Relaxed point defects in MoSe2 (R3m)

Each is one defect in a periodic cell, named by the atoms that it adds and removes. Nearby atoms may have rearranged, and its site needn't be the most stable one. Unless it was free, the lattice is the bulk crystal's, which may come from another functional.

One Mo vacancy (Mo31Se64, charge -5, atomic moments summing to 0.8 μB), relaxed in r2SCAN+rVV10:
95
Lattice="-13.2329 0 0 -6.6164 -11.46 0 -6.6164 -3.82 13.066" pbc="T T T"
Mo -14.897 -8.592 0.009
Mo -11.567 -8.595 0.008
Mo -8.244 -8.506 0.006
Mo -4.979 -8.502 0.011
Mo -13.234 -5.715 0.009
Mo -9.901 -5.703 0.006
Mo -6.614 -5.704 0.004
Mo -3.333 -5.707 0.006
Mo -11.515 -2.881 0.009
Mo -8.26 -2.86 0.005
Mo -4.975 -2.863 0.005
Mo -1.724 -2.887 0.013
Mo -3.358 -0.052 0.009
Mo -9.876 -0.042 0.01
Mo -6.62 -0.015 0.005
Se -16.584 -9.564 1.641
Se -9.877 -9.567 1.637
Se -6.615 -9.525 1.62
Se -13.233 -3.773 1.645
Se -11.578 -0.953 1.626
Se -1.66 -0.955 1.631
Se -13.233 -9.549 1.657
Se -14.896 -6.674 1.659
Se -11.572 -6.675 1.658
Se -8.265 -6.645 1.681
Se -4.967 -6.643 1.686
Se -9.903 -3.816 1.681
Se -6.617 -3.809 1.669
Se -3.334 -3.821 1.684
Se -8.254 -0.961 1.681
Se -4.984 -0.962 1.68
Se -19.849 -11.459 4.848
Se -16.542 -11.465 4.855
Se -13.232 -11.458 4.866
Se -9.923 -11.465 4.855
Se -18.198 -8.591 4.858
Se -14.89 -8.595 4.868
Se -11.574 -8.596 4.869
Se -8.266 -8.591 4.857
Se -16.542 -5.729 4.862
Se -13.232 -5.724 4.87
Se -9.924 -5.73 4.865
Se -6.616 -5.726 4.876
Se -14.89 -2.862 4.857
Se -11.575 -2.861 4.856
Se -8.27 -2.864 4.876
Se -4.963 -2.864 4.877
Mo -16.545 -13.366 6.528
Mo -13.234 -13.361 6.534
Mo -9.921 -13.366 6.527
Mo -18.192 -10.505 6.519
Mo -14.889 -10.508 6.529
Mo -11.578 -10.506 6.531
Mo -8.273 -10.504 6.519
Mo -16.543 -7.63 6.53
Mo -13.231 -7.641 6.528
Mo -9.923 -7.634 6.532
Mo -6.616 -7.641 6.527
Mo -18.186 -4.778 6.534
Mo -14.897 -4.775 6.531
Mo -11.572 -4.771 6.53
Mo -8.28 -4.777 6.536
Mo -13.232 -1.909 6.519
Se -19.849 -11.458 8.179
Se -16.543 -11.46 8.193
Se -13.234 -11.462 8.205
Se -9.921 -11.46 8.192
Se -18.195 -8.595 8.19
Se -14.887 -8.595 8.19
Se -11.578 -8.593 8.192
Se -8.269 -8.596 8.19
Se -16.546 -5.726 8.21
Se -13.232 -5.728 8.189
Se -9.921 -5.726 8.209
Se -6.617 -5.727 8.203
Se -14.885 -2.862 8.19
Se -11.58 -2.862 8.192
Se -8.27 -2.864 8.203
Se -4.963 -2.864 8.201
Se -23.199 -13.384 11.444
Se -19.849 -13.366 11.424
Se -16.496 -13.388 11.443
Se -21.51 -10.495 11.425
Se -18.19 -10.496 11.425
Se -14.882 -10.466 11.399
Se -11.582 -10.468 11.396
Se -19.851 -7.593 11.442
Se -16.522 -7.634 11.4
Se -13.233 -7.628 11.41
Se -9.944 -7.637 11.4
Se -14.874 -4.78 11.399
Se -11.595 -4.78 11.401
Se -13.231 -13.337 11.454
Se -18.189 -4.775 11.453
Se -8.262 -4.769 11.475

One Se vacancy (Mo32Se63, charge -2, atomic moments summing to 1.8 μB), relaxed in r2SCAN+rVV10:
95
Lattice="-13.2329 0 0 -6.6164 -11.46 0 -6.6164 -3.82 13.066" pbc="T T T"
Se -6.616 -9.553 1.648
Se -16.542 -9.546 1.647
Se -13.233 -9.545 1.645
Se -9.924 -9.546 1.647
Se -14.886 -6.682 1.646
Se -11.579 -6.682 1.646
Se -13.233 -3.816 1.647
Se -11.585 -0.947 1.648
Se -1.647 -0.947 1.648
Se -8.27 -6.685 1.651
Se -4.962 -6.685 1.651
Se -9.927 -3.815 1.65
Se -6.616 -3.816 1.653
Se -3.305 -3.814 1.651
Se -8.273 -0.949 1.65
Se -4.959 -0.949 1.651
Se -16.628 -11.459 4.896
Se -13.232 -11.462 4.867
Se -9.835 -11.459 4.896
Se -18.239 -8.672 4.895
Se -8.225 -8.675 4.892
Se -14.902 -8.603 4.868
Se -11.565 -8.604 4.867
Se -16.544 -5.727 4.865
Se -13.234 -5.711 4.868
Se -9.922 -5.726 4.864
Se -6.616 -5.744 4.875
Se -8.283 -2.855 4.877
Se -4.95 -2.856 4.877
Se -14.841 -2.783 4.898
Se -11.626 -2.78 4.896
Mo -23.151 -13.363 6.545
Mo -16.549 -13.363 6.543
Mo -14.897 -10.511 6.527
Mo -11.57 -10.512 6.527
Mo -19.852 -7.649 6.542
Mo -16.553 -7.642 6.527
Mo -13.233 -7.639 6.513
Mo -9.913 -7.642 6.524
Mo -14.89 -4.76 6.527
Mo -11.577 -4.759 6.524
Mo -8.269 -4.773 6.522
Mo -4.964 -4.773 6.522
Mo -6.617 -1.91 6.524
Mo -19.85 -13.337 6.621
Mo -21.478 -10.518 6.619
Mo -18.221 -10.52 6.618
Se -16.53 -11.461 8.217
Se -13.233 -11.458 8.177
Se -9.936 -11.459 8.218
Se -18.193 -8.583 8.215
Se -14.89 -8.593 8.169
Se -11.577 -8.593 8.168
Se -8.276 -8.582 8.217
Se -16.541 -5.729 8.175
Se -13.233 -5.726 8.166
Se -9.926 -5.729 8.173
Se -6.617 -5.727 8.181
Se -14.895 -2.873 8.218
Se -11.572 -2.874 8.217
Se -8.269 -2.867 8.183
Se -4.965 -2.866 8.184
Se -19.849 -11.457 8.269
Se -23.158 -13.367 11.392
Se -19.849 -13.368 11.391
Se -16.539 -13.367 11.392
Se -13.232 -13.363 11.387
Se -21.505 -10.5 11.391
Se -18.192 -10.5 11.391
Se -14.884 -10.499 11.394
Se -11.579 -10.499 11.394
Se -19.849 -7.635 11.393
Se -16.538 -7.636 11.395
Se -13.232 -7.636 11.396
Se -9.926 -7.636 11.395
Se -18.192 -4.773 11.388
Se -14.886 -4.773 11.394
Se -11.579 -4.774 11.395
Se -8.273 -4.773 11.388
Mo -21.505 -12.411 13.049
Mo -18.194 -12.411 13.049
Mo -19.85 -9.546 13.05
Mo -6.617 -3.815 13.041
Mo -14.886 -12.412 13.052
Mo -11.58 -12.412 13.052
Mo -16.54 -9.545 13.055
Mo -13.232 -9.546 13.057
Mo -9.926 -9.545 13.055
Mo -18.195 -6.68 13.053
Mo -14.886 -6.681 13.057
Mo -11.579 -6.681 13.057
Mo -8.271 -6.679 13.053
Mo -16.543 -3.816 13.052
Mo -13.233 -3.817 13.054
Mo -9.923 -3.816 13.052

One Mo vacancy (Mo31Se64, charge -4, atomic moments summing to 1.7 μB), relaxed in r2SCAN+rVV10:
95
Lattice="-13.2329 0 0 -6.6164 -11.46 0 -6.6164 -3.82 13.066" pbc="T T T"
Mo -14.901 -8.605 0
Mo -11.566 -8.605 0
Mo -13.233 -5.729 0.004
Mo -9.91 -5.703 0
Mo -3.326 -5.707 0
Mo -14.882 -2.888 0.017
Mo -11.578 -2.887 0.011
Mo -8.261 -2.852 0.001
Mo -4.974 -2.851 0.001
Mo -9.901 -0.084 0.001
Mo -3.337 -0.09 0.004
Mo -6.617 -0.008 -0.001
Se -16.599 -9.577 1.621
Se -9.865 -9.577 1.619
Se -6.62 -9.496 1.632
Se -14.901 -6.69 1.65
Se -11.592 -0.948 1.638
Se -13.233 -9.552 1.653
Se -11.567 -6.691 1.652
Se -8.267 -6.628 1.675
Se -4.967 -6.632 1.677
Se -13.229 -3.82 1.669
Se -9.922 -3.806 1.662
Se -6.617 -3.8 1.663
Se -3.309 -3.807 1.66
Se -8.255 -0.963 1.674
Se -4.981 -0.963 1.677
Se -1.651 -0.95 1.655
Se -19.849 -11.459 4.852
Se -16.542 -11.464 4.858
Se -13.233 -11.458 4.867
Se -9.923 -11.465 4.857
Se -18.198 -8.592 4.859
Se -14.89 -8.596 4.87
Se -11.574 -8.596 4.871
Se -8.267 -8.592 4.86
Se -16.541 -5.729 4.864
Se -13.233 -5.727 4.871
Se -9.924 -5.729 4.865
Se -6.616 -5.727 4.875
Se -14.889 -2.862 4.858
Se -11.576 -2.862 4.859
Se -8.269 -2.865 4.874
Se -4.963 -2.865 4.874
Mo -13.233 -13.362 6.534
Mo -18.194 -10.505 6.521
Mo -14.888 -10.507 6.531
Mo -11.579 -10.507 6.532
Mo -8.273 -10.505 6.521
Mo -16.544 -7.633 6.532
Mo -13.233 -7.639 6.529
Mo -9.922 -7.633 6.533
Mo -6.617 -7.639 6.529
Mo -18.19 -4.777 6.535
Mo -14.893 -4.774 6.531
Mo -11.574 -4.772 6.53
Mo -8.278 -4.777 6.535
Mo -13.233 -1.91 6.523
Mo -9.927 -1.909 6.529
Mo -3.307 -1.909 6.528
Se -19.849 -11.459 8.184
Se -16.543 -11.462 8.194
Se -13.233 -11.462 8.203
Se -9.923 -11.462 8.194
Se -18.196 -8.596 8.192
Se -14.887 -8.594 8.193
Se -11.578 -8.593 8.192
Se -8.27 -8.596 8.192
Se -16.545 -5.726 8.208
Se -13.232 -5.728 8.191
Se -9.921 -5.726 8.208
Se -6.616 -5.728 8.205
Se -14.887 -2.863 8.193
Se -11.579 -2.863 8.194
Se -8.268 -2.865 8.203
Se -4.964 -2.865 8.202
Se -23.213 -13.399 11.445
Se -19.848 -13.371 11.414
Se -16.483 -13.401 11.448
Se -13.233 -13.302 11.416
Se -21.514 -10.508 11.42
Se -18.187 -10.51 11.418
Se -11.581 -10.451 11.389
Se -14.885 -10.448 11.391
Se -19.848 -7.631 11.417
Se -16.546 -7.62 11.411
Se -13.232 -7.617 11.404
Se -9.914 -7.617 11.416
Se -14.874 -4.781 11.394
Se -11.592 -4.78 11.393
Se -18.221 -4.76 11.455
Se -8.23 -4.747 11.473
Mo -14.849 -12.305 13.064
Mo -11.612 -12.308 13.064
Mo -13.232 -9.508 13.064
